Relaxed structures: R-3 CaSnO3(01-12) on 4H SiC(0001)A

2 cells of CaSnO3(01-12) on 8 of SiC(0001)A, with [01-1-1] along [11-20]; the film is strained by +2.5% and −3.3% in the plane and +1.0% along its normal. The learned potential PET-MAD placed the film on the substrate, for up to three pairs of terminations. DFT then relaxed up to 6 Å on each side of the interface, with the rest of the substrate held and the rest of the film rigid, and the same atoms of each slab alone.

The interface (80 C, 20 Ca, 60 O, 80 Si and 20 Sn atoms), relaxed in r2SCAN+rVV10:
260
Lattice="6.1479 0 0 0 10.6485 0 0 0 60.48" pbc="T T F"
Si 3.072 1.773 7.892
Si 6.146 7.097 7.892
C 1.63 0.942 8.82
C 4.512 0.941 8.818
C 3.071 3.441 8.815
C 1.438 6.265 8.818
C 4.704 6.266 8.82
C 6.145 8.765 8.815
C 6.144 3.549 8.953
C 3.07 8.873 8.953
Si 6.145 -0.001 9.164
Si 3.071 5.324 9.164
Si 1.448 2.712 9.511
Si 4.692 2.71 9.512
Si 6.145 5.225 9.512
Si 1.619 8.034 9.512
Si 4.522 8.036 9.511
Si 3.071 10.549 9.512
C 6.147 -0.001 11.219
C 3.073 5.324 11.219
C 3.073 0.009 11.391
C 1.545 2.656 11.39
C 4.6 2.656 11.389
C 6.147 5.333 11.391
C 1.526 7.98 11.389
C 4.619 7.981 11.39
Si 3.073 1.773 11.989
Si 6.147 1.761 11.956
Si 1.548 4.443 11.957
Si 4.598 4.443 11.956
Si -0.001 7.098 11.989
Si 3.073 7.085 11.956
Si 1.524 9.767 11.956
Si 4.622 9.767 11.957
C 0 1.775 13.859
C 3.074 1.775 13.859
C 1.537 4.437 13.859
C 4.611 4.437 13.859
C 0 7.099 13.859
C 3.074 7.099 13.859
C 1.537 9.761 13.859
C 4.611 9.761 13.859
Si 0 0 14.482
Si 3.074 0 14.482
Si 1.537 2.662 14.482
Si 4.611 2.662 14.482
Si 0 5.324 14.482
Si 3.074 5.324 14.482
Si 1.537 7.986 14.482
Si 4.611 7.986 14.482
C 0 0 16.368
C 3.074 0 16.368
C 1.537 2.662 16.368
C 4.611 2.662 16.368
C 0 5.324 16.368
C 3.074 5.324 16.368
C 1.537 7.986 16.368
C 4.611 7.986 16.368
Si 1.537 0.887 16.998
Si 4.611 0.887 16.998
Si 0 3.549 16.998
Si 3.074 3.549 16.998
Si 1.537 6.212 16.998
Si 4.611 6.212 16.998
Si 0 8.874 16.998
Si 3.074 8.874 16.998
C 1.537 0.887 18.89
C 4.611 0.887 18.89
C 0 3.549 18.89
C 3.074 3.549 18.89
C 1.537 6.212 18.89
C 4.611 6.212 18.89
C 0 8.874 18.89
C 3.074 8.874 18.89
Si 0 0 19.514
Si 3.074 0 19.514
Si 1.537 2.662 19.514
Si 4.611 2.662 19.514
Si 0 5.324 19.514
Si 3.074 5.324 19.514
Si 1.537 7.986 19.514
Si 4.611 7.986 19.514
C 0 0 21.399
C 3.074 0 21.399
C 1.537 2.662 21.399
C 4.611 2.662 21.399
C 0 5.324 21.399
C 3.074 5.324 21.399
C 1.537 7.986 21.399
C 4.611 7.986 21.399
Si 0 1.775 22.03
Si 3.074 1.775 22.03
Si 1.537 4.437 22.03
Si 4.611 4.437 22.03
Si 0 7.099 22.03
Si 3.074 7.099 22.03
Si 1.537 9.761 22.03
Si 4.611 9.761 22.03
C 0 1.775 23.922
C 3.074 1.775 23.922
C 1.537 4.437 23.922
C 4.611 4.437 23.922
C 0 7.099 23.922
C 3.074 7.099 23.922
C 1.537 9.761 23.922
C 4.611 9.761 23.922
Si 0 0 24.545
Si 3.074 0 24.545
Si 1.537 2.662 24.545
Si 4.611 2.662 24.545
Si 0 5.324 24.545
Si 3.074 5.324 24.545
Si 1.537 7.986 24.545
Si 4.611 7.986 24.545
C 0 0 26.431
C 3.074 0 26.431
C 1.537 2.662 26.431
C 4.611 2.662 26.431
C 0 5.324 26.431
C 3.074 5.324 26.431
C 1.537 7.986 26.431
C 4.611 7.986 26.431
Si 3.077 3.549 27.042
Si 1.535 0.888 27.058
Si 4.617 0.882 27.05
Si 0.007 3.556 27.069
Si 1.53 6.204 27.06
Si 4.612 6.218 27.083
Si 3.075 8.869 27.057
Si 6.139 8.879 27.08
C 1.546 0.886 28.936
C 4.629 0.871 28.943
C 3.103 3.544 28.905
C 3.053 8.863 28.949
C 0.025 3.554 28.965
C 1.514 6.191 28.951
C 4.6 6.231 28.981
C 6.125 8.884 29.015
Si 4.631 2.651 29.516
Si 1.519 7.952 29.538
Si 0.008 0.024 29.638
Si 1.59 2.675 29.574
Si 3.053 5.298 29.566
Si 3.095 10.635 29.552
Si 6.135 5.322 29.658
Si 4.564 8.017 29.667
C 1.695 2.605 31.411
C 4.654 2.615 31.366
C 3.026 5.242 31.394
C 3.099 10.612 31.423
C 6.02 5.379 31.526
C 1.493 7.919 31.456
C 0.16 0.134 31.6
C 4.481 7.907 31.597
Si 1.603 9.709 31.711
Si 3.168 1.676 32.02
Si 0.104 1.958 31.999
Si 4.53 4.392 31.953
Si 2.988 6.927 32.04
Si 6.067 7.113 32.101
Ca 1.449 4.533 33.161
O 3.198 1.612 33.73
O 0.15 2.404 33.653
O 3.017 6.831 33.738
O 6.09 7.421 33.735
Sn 4.283 8.524 33.966
Ca 0.973 0.466 34.344
Sn 4.376 3.351 34.305
O 2.629 9.582 34.789
O 5.302 10.032 34.971
O 2.672 4.205 35.137
O 5.376 4.76 35.444
Ca 0.818 8.178 35.73
Sn 3.72 0.42 35.775
Sn 3.695 5.834 35.899
O 4.743 2.135 35.992
O 4.544 7.646 35.959
Ca 0.875 3.272 36.064
O 1.826 1.174 36.348
O 1.83 6.442 36.472
O 3.678 10.457 37.72
O 3.696 5.158 37.843
O 0.731 9.341 37.956
Ca 4.562 3.107 38.14
O 0.689 4.051 38.091
Ca 4.584 8.41 38.132
Sn 1.718 0.441 38.301
Sn 1.73 5.789 38.363
O 0.097 1.513 39.014
O 0.097 6.837 39.014
O 2.773 2.058 39.179
O 2.773 7.382 39.179
Sn 1.145 3.112 39.885
Sn 1.145 8.436 39.885
Ca 4.441 0.473 40.018
Ca 4.441 5.797 40.018
O 2.154 4.862 40.169
O 2.154 10.187 40.169
O 5.336 3.755 40.433
O 5.336 9.079 40.433
O 1.092 2.477 41.841
O 1.092 7.801 41.841
O 4.271 1.371 42.103
O 4.271 6.695 42.103
Ca 1.987 0.436 42.255
Ca 1.987 5.76 42.255
Sn 5.282 3.12 42.389
Sn 5.282 8.445 42.389
O 3.655 4.175 43.095
O 3.655 9.499 43.095
O 0.183 4.72 43.26
O 0.183 10.044 43.26
Sn 4.703 0.45 43.966
Sn 4.703 5.774 43.966
Ca 1.851 3.135 44.099
Ca 1.851 8.46 44.099
O 5.712 2.2 44.25
O 5.712 7.525 44.25
O 2.746 1.093 44.514
O 2.746 6.417 44.514
O 4.65 5.139 45.922
O 4.65 10.463 45.922
O 1.681 4.033 46.184
O 1.681 9.357 46.184
Ca 5.545 3.098 46.337
Ca 5.545 8.422 46.337
Sn 2.692 0.458 46.47
Sn 2.692 5.782 46.47
O 1.065 1.513 47.176
O 1.065 6.837 47.176
O 3.741 2.058 47.341
O 3.741 7.382 47.341
Ca 5.401 0.454 48.132
Sn 2.123 3.107 48.055
Ca 5.401 5.778 48.132
Sn 2.123 8.432 48.055
O 3.132 4.861 48.325
O 3.132 10.186 48.325
O 0.183 3.77 48.608
O 0.183 9.094 48.608
O 2.09 2.492 50.02
O 2.09 7.817 50.02
O 5.246 1.366 50.144
O 5.246 6.69 50.144
Ca 2.907 0.385 50.439
Ca 2.907 5.709 50.439
Sn 0.113 3.1 50.557
Sn 0.113 8.424 50.557
O 4.604 4.1 51.277
O 4.604 9.424 51.277
O 1.102 4.693 51.503
O 1.102 10.017 51.503
Sn 5.591 0.499 51.977
Sn 5.591 5.823 51.977
Ca 2.777 2.994 52.342
Ca 2.777 8.318 52.342
O 0.593 2.107 52.352
O 0.593 7.431 52.352
O 3.799 1.04 52.613
O 3.799 6.365 52.613

The strained slab of R-3 CaSnO3(01-12) alone (20 Ca, 60 O and 20 Sn atoms), relaxed in r2SCAN+rVV10:
100
Lattice="6.1479 0 0 0 10.6485 0 0 0 32" pbc="T T F"
O 0.045 2.479 6.572
O 0.046 7.805 6.572
O 3.253 1.424 6.833
O 3.255 6.748 6.833
Ca 1.072 0.534 6.851
Ca 1.073 5.86 6.852
Sn 4.407 3.024 7.214
Sn 4.408 8.349 7.213
O 2.749 4.154 7.674
O 2.749 9.479 7.673
O 5.391 4.748 7.904
O 5.391 10.072 7.905
Sn 3.732 0.42 8.619
Sn 3.732 5.745 8.619
Ca 0.945 3.142 8.745
Ca 0.945 8.467 8.745
O 4.737 2.158 9.037
O 4.738 7.482 9.037
O 1.755 1.032 9.162
O 1.755 6.357 9.162
O 3.66 5.076 10.563
O 3.66 10.4 10.563
O 0.719 3.99 10.855
O 0.719 9.315 10.856
Sn 1.726 0.417 11.128
Ca 4.596 3.073 11.053
Sn 1.726 5.741 11.128
Ca 4.596 8.397 11.052
O 0.108 1.467 11.839
O 0.108 6.791 11.839
O 2.784 2.012 12.004
O 2.784 7.336 12.004
Sn 1.156 3.066 12.71
Sn 1.156 8.39 12.71
Ca 4.452 0.427 12.843
Ca 4.452 5.751 12.843
O 2.166 4.816 12.994
O 2.166 10.141 12.994
O 5.347 3.709 13.258
O 5.347 9.033 13.258
O 1.103 2.431 14.666
O 1.103 7.755 14.666
O 4.282 1.325 14.928
O 4.282 6.649 14.928
Ca 1.998 0.39 15.081
Ca 1.998 5.714 15.081
Sn 5.293 3.074 15.214
Sn 5.293 8.399 15.214
O 3.666 4.129 15.92
O 3.666 9.453 15.92
O 0.194 4.674 16.085
O 0.194 9.998 16.085
Sn 4.714 0.404 16.791
Sn 4.714 5.728 16.791
Ca 1.862 3.089 16.924
Ca 1.862 8.414 16.924
O 5.724 2.154 17.075
O 5.724 7.479 17.075
O 2.757 1.047 17.339
O 2.757 6.371 17.339
O 4.661 5.093 18.747
O 4.661 10.417 18.747
O 1.692 3.987 19.009
O 1.692 9.311 19.009
Ca 5.556 3.052 19.162
Ca 5.556 8.376 19.162
Sn 2.704 0.412 19.295
Sn 2.704 5.736 19.295
O 1.076 1.467 20.001
O 1.076 6.791 20.001
O 3.752 2.012 20.166
O 3.752 7.336 20.166
Sn 2.134 3.062 20.88
Sn 2.134 8.386 20.88
Ca 5.413 0.408 20.957
Ca 5.413 5.732 20.957
O 3.143 4.815 21.15
O 3.143 10.14 21.15
O 0.194 3.724 21.433
O 0.194 9.048 21.433
O 2.102 2.446 22.845
O 2.102 7.771 22.845
O 5.257 1.32 22.969
O 5.257 6.644 22.969
Ca 2.919 0.339 23.264
Ca 2.919 5.663 23.264
Sn 0.125 3.054 23.382
Sn 0.125 8.378 23.382
O 4.615 4.054 24.102
O 4.615 9.378 24.102
O 1.114 4.647 24.328
O 1.114 9.971 24.328
Sn 5.603 0.453 24.802
Sn 5.603 5.777 24.802
O 0.605 2.061 25.177
Ca 2.788 2.948 25.167
O 0.605 7.385 25.177
Ca 2.788 8.272 25.167
O 3.81 0.994 25.438
O 3.81 6.319 25.438

The interface (80 C, 20 Ca, 60 O, 80 Si and 20 Sn atoms), relaxed in r2SCAN+rVV10:
260
Lattice="6.1479 0 0 0 10.6485 0 0 0 60.48" pbc="T T F"
C 1.532 0.915 7.925
C 0.015 3.538 7.936
C 3.045 3.537 7.93
C 4.606 6.239 7.925
C 3.089 8.862 7.936
C 6.119 8.861 7.93
Si 1.531 2.664 8.356
Si 4.603 2.845 8.431
Si 3.245 5.225 8.44
Si 5.977 5.233 8.433
Si 4.605 7.988 8.356
Si 1.529 8.169 8.431
Si 0.171 10.549 8.44
Si 2.903 10.557 8.433
C 3.09 0.01 10.34
C 6.129 0.01 10.342
C 4.609 2.639 10.341
C 1.536 2.662 10.347
C 0.016 5.335 10.34
C 3.055 5.334 10.342
C 1.535 7.963 10.341
C 4.61 7.986 10.347
Si 0.011 1.781 10.947
Si 3.061 1.78 10.948
Si 1.536 4.423 10.947
Si 4.611 4.435 10.95
Si 3.085 7.105 10.947
Si 6.134 7.105 10.948
Si 4.61 9.747 10.947
Si 1.537 9.759 10.95
C 0 1.775 12.844
C 3.074 1.775 12.844
C 1.537 4.437 12.844
C 4.611 4.437 12.844
C 0 7.099 12.844
C 3.074 7.099 12.844
C 1.537 9.761 12.844
C 4.611 9.761 12.844
Si 0 0 13.467
Si 3.074 0 13.467
Si 1.537 2.662 13.467
Si 4.611 2.662 13.467
Si 0 5.324 13.467
Si 3.074 5.324 13.467
Si 1.537 7.986 13.467
Si 4.611 7.986 13.467
C 0 0 15.352
C 3.074 0 15.352
C 1.537 2.662 15.352
C 4.611 2.662 15.352
C 0 5.324 15.352
C 3.074 5.324 15.352
C 1.537 7.986 15.352
C 4.611 7.986 15.352
Si 1.537 0.887 15.983
Si 4.611 0.887 15.983
Si 0 3.549 15.983
Si 3.074 3.549 15.983
Si 1.537 6.212 15.983
Si 4.611 6.212 15.983
Si 0 8.874 15.983
Si 3.074 8.874 15.983
C 1.537 0.887 17.875
C 4.611 0.887 17.875
C 0 3.549 17.875
C 3.074 3.549 17.875
C 1.537 6.212 17.875
C 4.611 6.212 17.875
C 0 8.874 17.875
C 3.074 8.874 17.875
Si 0 0 18.498
Si 3.074 0 18.498
Si 1.537 2.662 18.498
Si 4.611 2.662 18.498
Si 0 5.324 18.498
Si 3.074 5.324 18.498
Si 1.537 7.986 18.498
Si 4.611 7.986 18.498
C 0 0 20.384
C 3.074 0 20.384
C 1.537 2.662 20.384
C 4.611 2.662 20.384
C 0 5.324 20.384
C 3.074 5.324 20.384
C 1.537 7.986 20.384
C 4.611 7.986 20.384
Si 0 1.775 21.014
Si 3.074 1.775 21.014
Si 1.537 4.437 21.014
Si 4.611 4.437 21.014
Si 0 7.099 21.014
Si 3.074 7.099 21.014
Si 1.537 9.761 21.014
Si 4.611 9.761 21.014
C 0 1.775 22.906
C 3.074 1.775 22.906
C 1.537 4.437 22.906
C 4.611 4.437 22.906
C 0 7.099 22.906
C 3.074 7.099 22.906
C 1.537 9.761 22.906
C 4.611 9.761 22.906
Si 0 0 23.53
Si 3.074 0 23.53
Si 1.537 2.662 23.53
Si 4.611 2.662 23.53
Si 0 5.324 23.53
Si 3.074 5.324 23.53
Si 1.537 7.986 23.53
Si 4.611 7.986 23.53
C 0 0 25.415
C 3.074 0 25.415
C 1.537 2.662 25.415
C 4.611 2.662 25.415
C 0 5.324 25.415
C 3.074 5.324 25.415
C 1.537 7.986 25.415
C 4.611 7.986 25.415
Si 1.537 0.887 26.046
Si 4.611 0.887 26.046
Si 0 3.549 26.046
Si 3.074 3.549 26.046
Si 1.537 6.212 26.046
Si 4.611 6.212 26.046
Si 0 8.874 26.046
Si 3.074 8.874 26.046
C 4.622 0.873 27.946
C 0.006 3.553 27.928
C 3.075 3.567 27.936
C 4.61 6.194 27.94
C 3.061 8.876 27.928
C 6.147 8.886 27.928
C 1.523 0.881 27.955
C 1.546 6.196 27.951
Si 1.548 2.669 28.532
Si 4.609 2.663 28.502
Si 1.517 7.971 28.548
Si 4.613 7.977 28.507
Si 3.071 0.006 28.552
Si 0.005 5.324 28.591
Si 6.147 10.628 28.62
Si 3.082 5.332 28.653
C 4.607 2.643 30.333
C 4.63 7.964 30.311
C 3.074 0.051 30.421
C 1.562 2.664 30.389
C 1.468 7.946 30.385
C 0.005 5.32 30.477
C 3.095 5.336 30.703
C 0.003 10.603 30.886
Si 3.094 1.825 30.971
Si 0.01 1.871 31.038
Si 6.082 7.112 31.097
Si 3.074 7.268 31.082
Si 4.444 9.619 31.14
Si 4.706 4.341 31.156
Si 1.482 4.382 31.185
Si 1.712 9.626 31.171
C 3.107 8.819 32.302
C 5.964 3.109 32.51
O 5.866 7.201 32.695
O 5.753 2.659 33.698
O 2.098 1.038 33.933
Ca 0.11 5.399 33.948
Sn 3.075 2.886 33.955
O 2.209 6.411 33.992
Ca 6.107 0.3 34.209
Sn 2.981 8.246 34.29
O 1.645 3.88 35.027
O 4.299 4.506 34.955
O 1.464 9.281 35.118
O 4.27 9.765 35.077
Sn 2.663 0.282 35.755
O 3.778 1.977 35.847
Sn 2.712 5.497 35.755
Ca 5.911 3.039 35.976
O 3.703 7.301 36.018
Ca 5.877 8.169 36.001
O 0.701 0.985 36.344
O 0.696 6.16 36.308
O 2.616 4.937 37.732
O 2.617 10.324 37.716
O 5.725 3.879 38.019
O 5.764 9.187 37.982
Ca 3.478 2.87 38.064
Ca 3.465 8.25 38.128
Sn 0.634 0.286 38.258
Sn 0.644 5.596 38.264
O 5.153 1.336 38.957
O 5.153 6.66 38.957
O 1.681 1.88 39.121
O 1.681 7.205 39.121
Sn 0.054 2.935 39.828
Sn 0.054 8.259 39.828
Ca 3.349 0.296 39.961
Ca 3.349 5.62 39.961
O 1.063 4.685 40.112
O 1.063 10.01 40.112
O 4.245 3.578 40.375
O 4.245 8.902 40.375
O 0.001 2.3 41.784
O 0.001 7.624 41.784
O 3.179 1.194 42.046
O 3.179 6.518 42.046
Ca 0.896 0.259 42.198
Ca 0.896 5.583 42.198
Sn 4.191 2.943 42.332
Sn 4.191 8.268 42.332
O 2.563 3.998 43.038
O 2.563 9.322 43.038
O 5.239 4.543 43.203
O 5.239 9.867 43.203
Sn 3.612 0.273 43.909
Sn 3.612 5.597 43.909
Ca 0.759 2.958 44.042
Ca 0.759 8.283 44.042
O 4.621 2.023 44.193
O 4.621 7.347 44.193
O 1.655 0.916 44.456
O 1.655 6.24 44.456
O 3.559 4.962 45.865
O 3.559 10.286 45.865
O 0.59 3.856 46.127
O 0.59 9.18 46.127
Ca 4.454 2.921 46.279
Ca 4.454 8.245 46.279
Sn 1.601 0.281 46.413
Sn 1.601 5.605 46.413
O 6.121 1.336 47.119
O 6.121 6.66 47.119
O 2.65 1.88 47.284
O 2.65 7.205 47.284
Sn 1.032 2.93 47.998
Sn 1.032 8.255 47.998
Ca 4.31 0.277 48.075
Ca 4.31 5.601 48.075
O 2.041 4.684 48.268
O 2.041 10.009 48.268
O 5.24 3.593 48.551
O 5.24 8.917 48.551
O 0.999 2.315 49.962
O 0.999 7.639 49.962
O 4.155 1.189 50.087
O 4.155 6.513 50.087
Ca 1.816 0.208 50.382
Ca 1.816 5.532 50.382
Sn 5.17 2.923 50.5
Sn 5.17 8.247 50.5
O 3.513 3.923 51.22
O 3.513 9.247 51.22
O 0.011 4.516 51.446
O 0.011 9.84 51.446
Sn 4.5 0.322 51.92
Sn 4.5 5.646 51.92
O 5.65 1.93 52.294
Ca 1.685 2.817 52.285
O 5.65 7.254 52.294
Ca 1.685 8.141 52.285
O 2.708 0.863 52.556
O 2.708 6.188 52.556

The interface (80 C, 20 Ca, 60 O, 80 Si and 20 Sn atoms), relaxed in r2SCAN+rVV10:
260
Lattice="6.1479 0 0 0 10.6485 0 0 0 60.48" pbc="T T F"
C 0.018 0.01 7.923
C 3.049 0.013 7.928
C 1.536 2.64 7.931
C 3.092 5.334 7.923
C 6.123 5.337 7.928
C 4.61 7.965 7.931
Si 4.608 0.702 8.432
Si 1.532 0.888 8.36
Si 0.149 3.639 8.429
Si 2.921 3.638 8.428
Si 1.534 6.026 8.432
Si 4.606 6.213 8.36
Si 3.223 8.963 8.429
Si 5.995 8.962 8.428
C 1.536 0.887 10.347
C 4.61 0.903 10.341
C 3.088 3.54 10.341
C 6.132 3.542 10.341
C 1.536 6.227 10.341
C 4.61 6.211 10.347
C 0.014 8.864 10.341
C 3.058 8.866 10.341
Si 0.014 0.008 10.925
Si 3.058 0.009 10.927
Si 1.536 2.645 10.926
Si 4.611 2.661 10.935
Si 3.088 5.332 10.925
Si 6.132 5.333 10.927
Si 1.537 7.986 10.935
Si 4.61 7.969 10.926
C 0 0 12.825
C 3.074 0 12.825
C 1.537 2.662 12.825
C 4.611 2.662 12.825
C 0 5.324 12.825
C 3.074 5.324 12.825
C 1.537 7.986 12.825
C 4.611 7.986 12.825
Si 0 1.775 13.456
Si 3.074 1.775 13.456
Si 1.537 4.437 13.456
Si 4.611 4.437 13.456
Si 0 7.099 13.456
Si 3.074 7.099 13.456
Si 1.537 9.761 13.456
Si 4.611 9.761 13.456
C 0 1.775 15.348
C 3.074 1.775 15.348
C 1.537 4.437 15.348
C 4.611 4.437 15.348
C 0 7.099 15.348
C 3.074 7.099 15.348
C 1.537 9.761 15.348
C 4.611 9.761 15.348
Si 0 0 15.971
Si 3.074 0 15.971
Si 1.537 2.662 15.971
Si 4.611 2.662 15.971
Si 0 5.324 15.971
Si 3.074 5.324 15.971
Si 1.537 7.986 15.971
Si 4.611 7.986 15.971
C 0 0 17.857
C 3.074 0 17.857
C 1.537 2.662 17.857
C 4.611 2.662 17.857
C 0 5.324 17.857
C 3.074 5.324 17.857
C 1.537 7.986 17.857
C 4.611 7.986 17.857
Si 1.537 0.887 18.487
Si 4.611 0.887 18.487
Si 0 3.549 18.487
Si 3.074 3.549 18.487
Si 1.537 6.212 18.487
Si 4.611 6.212 18.487
Si 0 8.874 18.487
Si 3.074 8.874 18.487
C 1.537 0.887 20.379
C 4.611 0.887 20.379
C 0 3.549 20.379
C 3.074 3.549 20.379
C 1.537 6.212 20.379
C 4.611 6.212 20.379
C 0 8.874 20.379
C 3.074 8.874 20.379
Si 0 0 21.002
Si 3.074 0 21.002
Si 1.537 2.662 21.002
Si 4.611 2.662 21.002
Si 0 5.324 21.002
Si 3.074 5.324 21.002
Si 1.537 7.986 21.002
Si 4.611 7.986 21.002
C 0 0 22.888
C 3.074 0 22.888
C 1.537 2.662 22.888
C 4.611 2.662 22.888
C 0 5.324 22.888
C 3.074 5.324 22.888
C 1.537 7.986 22.888
C 4.611 7.986 22.888
Si 0 1.775 23.519
Si 3.074 1.775 23.519
Si 1.537 4.437 23.519
Si 4.611 4.437 23.519
Si 0 7.099 23.519
Si 3.074 7.099 23.519
Si 1.537 9.761 23.519
Si 4.611 9.761 23.519
C 0 1.775 25.411
C 3.074 1.775 25.411
C 1.537 4.437 25.411
C 4.611 4.437 25.411
C 0 7.099 25.411
C 3.074 7.099 25.411
C 1.537 9.761 25.411
C 4.611 9.761 25.411
Si 0 0 26.034
Si 3.074 0 26.034
Si 1.537 2.662 26.034
Si 4.611 2.662 26.034
Si 0 5.324 26.034
Si 3.074 5.324 26.034
Si 1.537 7.986 26.034
Si 4.611 7.986 26.034
C 0.003 0.011 27.935
C 3.069 0.003 27.949
C 1.544 2.648 27.94
C 4.609 2.664 27.881
C 3.084 5.336 27.942
C 6.145 5.336 27.934
C 1.535 7.972 27.881
C 4.602 7.977 27.922
Si 4.61 0.912 28.545
Si 3.091 3.558 28.523
Si 6.139 3.552 28.492
Si 0.008 8.86 28.499
Si 3.049 8.854 28.539
Si 1.537 0.872 28.611
Si 1.54 6.217 28.576
Si 4.618 6.22 28.64
C 6.14 3.535 30.333
C 0.017 8.855 30.31
C 4.611 0.95 30.424
C 3.101 3.553 30.389
C 3.005 8.835 30.383
C 1.541 6.216 30.472
C 4.63 6.228 30.707
C 1.539 0.847 30.893
Si 4.632 2.724 30.995
Si 1.545 2.764 31.033
Si 1.47 8.006 31.103
Si 4.61 8.16 31.081
Si 5.98 10.51 31.138
Si 0.097 5.233 31.152
Si 3.015 5.275 31.179
Si 3.25 10.517 31.17
C 4.644 9.708 32.303
C 1.353 3.996 32.507
O 1.254 8.092 32.701
O 1.148 3.546 33.697
O 3.641 1.916 33.941
Ca 1.652 6.282 33.942
Sn 4.624 3.756 33.956
O 3.749 7.297 33.993
Ca 1.504 1.182 34.21
Sn 4.525 9.13 34.289
O 5.839 5.383 34.945
O 3.192 4.759 35.017
O 3.01 10.162 35.125
O 5.816 10.646 35.081
Sn 4.209 1.161 35.76
O 5.327 2.856 35.847
Sn 4.255 6.376 35.75
Ca 1.312 3.924 35.974
O 5.248 8.179 36.015
Ca 1.274 9.047 35.999
O 2.248 1.869 36.347
O 2.237 7.034 36.306
O 4.163 0.555 37.719
O 4.161 5.816 37.728
O 1.122 4.758 38.019
O 1.162 10.066 37.981
Ca 5.024 3.75 38.064
Ca 5.011 9.129 38.126
Sn 2.178 1.166 38.258
Sn 2.189 6.476 38.264
O 0.551 2.215 38.957
O 0.551 7.54 38.957
O 3.227 2.76 39.122
O 3.227 8.084 39.122
Sn 1.599 3.814 39.828
Sn 1.599 9.139 39.828
Ca 4.894 1.176 39.961
Ca 4.894 6.5 39.961
O 2.608 0.241 40.112
O 2.608 5.565 40.112
O 5.79 4.457 40.376
O 5.79 9.782 40.376
O 1.546 3.179 41.784
O 1.546 8.504 41.784
O 4.725 2.073 42.046
O 4.725 7.398 42.046
Ca 2.441 1.138 42.198
Ca 2.441 6.463 42.198
Sn 5.736 3.823 42.332
Sn 5.736 9.147 42.332
O 4.109 4.878 43.038
O 4.109 10.202 43.038
O 0.637 0.098 43.203
O 0.637 5.422 43.203
Sn 5.157 1.152 43.909
Sn 5.157 6.476 43.909
Ca 2.305 3.838 44.042
Ca 2.305 9.162 44.042
O 0.018 2.903 44.193
O 0.018 8.227 44.193
O 3.2 1.795 44.457
O 3.2 7.119 44.457
O 5.104 0.517 45.865
O 5.104 5.841 45.865
O 2.135 4.736 46.127
O 2.135 10.06 46.127
Ca 5.999 3.8 46.28
Ca 5.999 9.125 46.28
Sn 3.146 1.161 46.413
Sn 3.146 6.485 46.413
O 1.519 2.215 47.119
O 1.519 7.54 47.119
O 4.195 2.76 47.284
O 4.195 8.084 47.284
Sn 2.577 3.81 47.998
Sn 2.577 9.134 47.998
Ca 5.856 1.156 48.075
Ca 5.856 6.48 48.075
O 3.586 0.24 48.268
O 3.586 5.564 48.268
O 0.637 4.472 48.551
O 0.637 9.797 48.551
O 2.544 3.195 49.963
O 2.544 8.519 49.963
O 5.7 2.069 50.087
O 5.7 7.393 50.087
Ca 3.361 1.088 50.382
Ca 3.361 6.412 50.382
Sn 0.567 3.802 50.5
Sn 0.567 9.127 50.5
O 5.058 4.803 51.22
O 5.058 10.127 51.22
O 1.556 0.071 51.446
O 1.556 5.395 51.446
Sn 6.045 1.201 51.92
Sn 6.045 6.526 51.92
O 1.047 2.81 52.295
Ca 3.231 3.696 52.285
O 1.047 8.134 52.295
Ca 3.231 9.021 52.285
O 4.253 1.743 52.556
O 4.253 7.067 52.556
